Relaxed structures from a DFT study of gaseous InMe2(OH); name: hydroxodimethylindium

They can include metastable forms and fragments. An ion may have rearranged or come apart. Learned potentials proposed many of the starting structures.

The neutral form of InMe2(OH) (2 C, 7 H, 1 In and 1 O atoms, singlet), relaxed in ωB97X-D3(BJ):
11
pbc="F F F"
In 0.09 0.192 0.132
C 0.686 -0.448 -1.82
H 0.067 -1.266 -2.19
H 1.726 -0.782 -1.794
H 0.618 0.388 -2.518
C -1.346 -0.411 1.585
H -1.844 0.474 1.985
H -2.093 -1.09 1.173
H -0.836 -0.911 2.41
O 1.13 1.763 0.82
H 1.803 2.089 0.218

The cation of InMe2(OH) (2 C, 7 H, 1 In and 1 O atoms, charge +1, doublet), relaxed in ωB97X-D3(BJ):
11
pbc="F F F"
In 0.664 0.446 -0.198
C -1.218 -1.049 -0.968
H -1.042 -1.928 -0.355
H -0.841 -1.037 -1.988
H -2.07 -0.423 -0.718
C 0.339 0.571 1.864
H -0.665 0.961 2.023
H 0.432 -0.43 2.282
H 1.086 1.24 2.291
O 1.271 0.558 -2.013
H 2.045 1.092 -2.22

The anion of InMe2(OH) (2 C, 7 H, 1 In and 1 O atoms, charge -1, doublet), relaxed in ωB97X-D3(BJ):
11
pbc="F F F"
In -0.606 -0.627 0.082
C 1.384 -1.088 0.937
H 2.148 -0.529 0.383
H 1.44 -0.805 1.993
H 1.607 -2.155 0.85
C -1.041 1.558 0.033
H -1.096 1.974 1.045
H -1.988 1.763 -0.476
H -0.237 2.069 -0.512
O -0.414 -1.216 -1.925
H -1.197 -0.946 -2.41
